Relaxed structures from a DFT study of these cases:
- the reaction C6H6 → C6H5* + H* (by C-H scission) on bare W(110)
- C6H6 adsorbed on bare W(110)

They can include metastable forms and reference structures, such as a clean host or a free molecule. Learned potentials proposed many of the starting structures, and made any amorphous part.

A slab (C6H6W64), relaxed in r2SCAN+rVV10 with the first 32 atoms held:
76
Lattice="10.9511 0 0 -3.6504 10.3248 0 0 0 27.5" pbc="T T F"
W 0.913 1.291 6
W 3.65 1.291 6
W 6.388 1.291 6
W 9.126 1.291 6
W 0 3.872 6
W 2.738 3.872 6
W 5.476 3.872 6
W 8.213 3.872 6
W -0.913 6.453 6
W 1.825 6.453 6
W 4.563 6.453 6
W 7.301 6.453 6
W -1.825 9.034 6
W 0.913 9.034 6
W 3.65 9.034 6
W 6.388 9.034 6
W 0 0 8.235
W 2.738 0 8.235
W 5.476 0 8.235
W 8.213 0 8.235
W -0.913 2.581 8.235
W 1.825 2.581 8.235
W 4.563 2.581 8.235
W 7.301 2.581 8.235
W -1.825 5.162 8.235
W 0.913 5.162 8.235
W 3.65 5.162 8.235
W 6.388 5.162 8.235
W -2.738 7.744 8.235
W 0 7.744 8.235
W 2.738 7.744 8.235
W 5.476 7.744 8.235
W 0.907 1.28 10.461
W 3.636 1.291 10.478
W 6.374 1.3 10.485
W 9.125 1.289 10.472
W 0.011 3.864 10.483
W 2.746 3.866 10.474
W 5.471 3.885 10.478
W 8.218 3.87 10.469
W 1.836 6.445 10.483
W 7.308 6.449 10.484
W -0.91 6.451 10.473
W 4.571 6.462 10.461
W -1.819 9.029 10.484
W 0.916 9.03 10.469
W 3.651 9.035 10.472
W 6.389 9.033 10.484
W 0.002 -0.001 12.624
W 7.332 2.573 12.629
W 10.032 2.576 12.631
W -1.813 5.156 12.642
W 6.404 5.154 12.627
W -2.73 7.738 12.648
W 0.01 7.733 12.642
W 5.476 7.742 12.624
W 2.74 7.751 12.631
W -0.9 10.312 12.627
W 1.844 10.298 12.629
W 4.569 10.32 12.645
W 1.821 2.571 12.726
W 0.877 5.187 12.653
W 3.659 5.169 12.726
W 4.6 2.555 12.781
C 2.058 4.352 14.607
C 3.066 2.114 14.874
C 4.401 2.697 14.946
C 1.885 2.925 14.893
C 4.504 4.149 14.876
H 1.178 4.974 14.878
C 3.345 4.992 14.893
H 2.977 1.084 15.217
H 5.445 4.577 15.219
H 1.002 2.58 15.414
H 3.375 5.94 15.413
H 5.167 2.154 15.486

A slab (C6H6W64), relaxed in r2SCAN+rVV10 with the first 32 atoms held:
76
Lattice="10.9511 0 0 -3.6504 10.3248 0 0 0 27.5" pbc="T T F"
W 0.913 1.291 6
W 3.65 1.291 6
W 6.388 1.291 6
W 9.126 1.291 6
W 0 3.872 6
W 2.738 3.872 6
W 5.476 3.872 6
W 8.213 3.872 6
W -0.913 6.453 6
W 1.825 6.453 6
W 4.563 6.453 6
W 7.301 6.453 6
W -1.825 9.034 6
W 0.913 9.034 6
W 3.65 9.034 6
W 6.388 9.034 6
W 0 0 8.235
W 2.738 0 8.235
W 5.476 0 8.235
W 8.213 0 8.235
W -0.913 2.581 8.235
W 1.825 2.581 8.235
W 4.563 2.581 8.235
W 7.301 2.581 8.235
W -1.825 5.162 8.235
W 0.913 5.162 8.235
W 3.65 5.162 8.235
W 6.388 5.162 8.235
W -2.738 7.744 8.235
W 0 7.744 8.235
W 2.738 7.744 8.235
W 5.476 7.744 8.235
W 0.9 1.3 10.483
W 3.643 1.286 10.481
W 6.394 1.271 10.471
W 9.125 1.292 10.486
W -0.023 3.882 10.49
W 2.729 3.874 10.464
W 5.468 3.854 10.453
W 8.191 3.875 10.495
W 4.586 6.443 10.49
W -0.905 6.47 10.453
W 1.834 6.45 10.464
W 7.323 6.451 10.494
W 0.92 9.038 10.481
W 3.663 9.025 10.483
W 6.389 9.033 10.486
W -1.83 9.054 10.47
W 2.733 0.005 12.642
W 10.943 0.014 12.649
W 7.273 2.54 12.639
W 1.802 2.595 12.644
W 4.518 2.556 12.595
W 3.633 5.136 12.631
W 0.929 5.188 12.632
W 2.761 7.729 12.644
W -2.71 7.785 12.638
W 0.045 7.768 12.595
W 1.831 10.319 12.642
W 4.571 10.31 12.649
W -0.901 2.592 12.674
W 5.464 7.731 12.675
W 6.315 5.114 12.752
W -1.752 5.21 12.755
C 7.22 3.865 14.627
C 8.287 6.468 14.627
C 8.686 4.041 14.775
C 6.818 6.294 14.762
H 6.833 2.877 14.934
H -2.279 7.456 14.934
C 6.327 4.967 14.96
C -1.775 5.367 14.967
H 9.256 3.211 15.198
H 6.247 7.125 15.184
H 5.376 4.785 15.438
H -0.822 5.552 15.441

A slab (C6H6W64), relaxed in r2SCAN+rVV10 with the first 32 atoms held:
76
Lattice="10.9511 0 0 -3.6504 10.3248 0 0 0 27.5" pbc="T T F"
W 0.913 1.291 6
W 3.65 1.291 6
W 6.388 1.291 6
W 9.126 1.291 6
W 0 3.872 6
W 2.738 3.872 6
W 5.476 3.872 6
W 8.213 3.872 6
W -0.913 6.453 6
W 1.825 6.453 6
W 4.563 6.453 6
W 7.301 6.453 6
W -1.825 9.034 6
W 0.913 9.034 6
W 3.65 9.034 6
W 6.388 9.034 6
W 0 0 8.235
W 2.738 0 8.235
W 5.476 0 8.235
W 8.213 0 8.235
W -0.913 2.581 8.235
W 1.825 2.581 8.235
W 4.563 2.581 8.235
W 7.301 2.581 8.235
W -1.825 5.162 8.235
W 0.913 5.162 8.235
W 3.65 5.162 8.235
W 6.388 5.162 8.235
W -2.738 7.744 8.235
W 0 7.744 8.235
W 2.738 7.744 8.235
W 5.476 7.744 8.235
W 0.913 1.29 10.458
W 3.664 1.28 10.485
W 6.388 1.29 10.479
W 9.112 1.3 10.485
W 0.005 3.869 10.48
W 2.75 3.863 10.475
W 5.49 3.863 10.485
W 8.217 3.877 10.466
W 1.829 6.449 10.48
W -0.912 6.453 10.488
W 4.563 6.453 10.458
W 7.297 6.457 10.48
W -1.83 9.036 10.48
W 0.909 9.03 10.466
W 3.637 9.044 10.485
W 6.376 9.043 10.475
W -0.001 0.011 12.631
W -0.87 2.602 12.61
W 1.827 2.57 12.631
W -1.819 5.172 12.634
W 3.661 5.165 12.631
W 6.394 5.209 12.61
W -0.006 7.734 12.634
W 2.732 7.697 12.61
W 5.464 7.74 12.631
W -0.954 10.303 12.61
W 4.554 2.588 12.688
W 0.914 5.162 12.65
W -2.739 7.744 12.651
W 4.572 10.318 12.688
W 7.326 2.616 12.766
W 1.801 10.29 12.766
C 7.821 1.169 14.805
C 4.958 1.412 14.807
C 5.801 2.601 14.808
C 3.327 10.304 14.805
C 5.548 0.105 14.962
C 7.23 2.476 14.961
H 8.834 1.063 15.176
H 3.945 1.518 15.178
H 5.367 3.522 15.18
H 3.762 9.383 15.177
H 7.773 3.24 15.499
H 1.356 9.665 15.5

A slab (C6H6W64), relaxed in r2SCAN+rVV10 with the first 32 atoms held:
76
Lattice="10.9511 0 0 -3.6504 10.3248 0 0 0 27.5" pbc="T T F"
W 0.913 1.291 6
W 3.65 1.291 6
W 6.388 1.291 6
W 9.126 1.291 6
W 0 3.872 6
W 2.738 3.872 6
W 5.476 3.872 6
W 8.213 3.872 6
W -0.913 6.453 6
W 1.825 6.453 6
W 4.563 6.453 6
W 7.301 6.453 6
W -1.825 9.034 6
W 0.913 9.034 6
W 3.65 9.034 6
W 6.388 9.034 6
W 0 0 8.235
W 2.738 0 8.235
W 5.476 0 8.235
W 8.213 0 8.235
W -0.913 2.581 8.235
W 1.825 2.581 8.235
W 4.563 2.581 8.235
W 7.301 2.581 8.235
W -1.825 5.162 8.235
W 0.913 5.162 8.235
W 3.65 5.162 8.235
W 6.388 5.162 8.235
W -2.738 7.744 8.235
W 0 7.744 8.235
W 2.738 7.744 8.235
W 5.476 7.744 8.235
W 0.919 1.287 10.485
W 3.653 1.289 10.473
W 6.399 1.283 10.483
W 9.134 1.299 10.461
W 0.001 3.871 10.484
W 2.744 3.866 10.484
W 5.479 3.868 10.469
W 8.215 3.873 10.472
W 1.82 6.443 10.461
W -0.913 6.452 10.473
W 4.549 6.453 10.477
W 7.287 6.463 10.485
W -1.82 9.032 10.469
W 0.924 9.026 10.483
W 3.659 9.028 10.475
W 6.383 9.048 10.478
W -0.911 2.58 12.624
W 1.833 2.575 12.648
W 4.574 2.571 12.643
W 7.304 2.59 12.631
W 6.407 5.136 12.629
W -1.819 5.158 12.645
W 0.914 5.162 12.624
W 3.664 5.15 12.627
W -2.706 7.736 12.629
W -0.007 7.738 12.632
W -3.634 10.316 12.627
W -0.899 10.318 12.642
W 5.441 0.026 12.652
W 8.221 0.007 12.727
W 2.735 7.732 12.725
W 5.512 7.717 12.782
C 2.97 9.512 14.608
C 3.978 7.274 14.871
C 5.313 7.856 14.946
C 2.797 8.085 14.892
C 5.416 9.309 14.875
H 2.09 10.134 14.879
C 4.258 10.151 14.894
H 3.889 6.244 15.214
H 6.357 9.736 15.218
H 7.938 0.775 15.414
H 1.913 7.739 15.412
H 6.078 7.314 15.488
